Relaxed crystal structures

CaCo2MnO6 (Cmcm), relaxed in r2SCAN:
{"group": "Cmcm", "cell": {"a": 8.384, "b": 4.879, "c": 10.962}, "sites": [["Ca", "4c", 0, 0.6543, 0.25], ["Mn", "4a", 0, 0, 0], ["Co", "8e", 0.3321, 0, 0], ["O", "8f", 0, 0.3344, 0.0904], ["O", "16h", 0.1644, 0.8315, 0.0918]]}

CaCo2MnO6 (P63/m), relaxed in r2SCAN:
{"group": "P6_3/m", "cell": {"a": 4.857, "c": 11.064}, "sites": [["Ca", "2c", "1/3", "2/3", 0.25], ["Mn", "2b", 0, 0, 0], ["Co", "4f", "1/3", "2/3", 0.9943], ["O", "12i", 0.3279, 0.99, 0.0904]]}

Ca2Mn2O5 (Pbam), relaxed in r2SCAN:
{"group": "Pbam", "cell": {"a": 5.349, "b": 10.154, "c": 3.741}, "sites": [["Ca", "4h", 0.3158, 0.3628, 0.5], ["Mn", "4g", 0.2887, 0.1141, 0], ["O", "2a", 0, 0, 0], ["O", "4h", 0.2942, 0.1022, 0.5], ["O", "4g", 0.0779, 0.2843, 0]]}

CaCo2MnO6 (P-6c2), relaxed in r2SCAN:
{"group": "P-6c2", "cell": {"a": 4.844, "c": 11.101}, "sites": [["Ca", "2d", "1/3", "2/3", 0.25], ["Mn", "2a", 0, 0, 0], ["Co", "2c", "1/3", "2/3", 0], ["Co", "2e", "2/3", "1/3", 0], ["O", "12l", 0.3325, 0.9984, 0.0907]]}
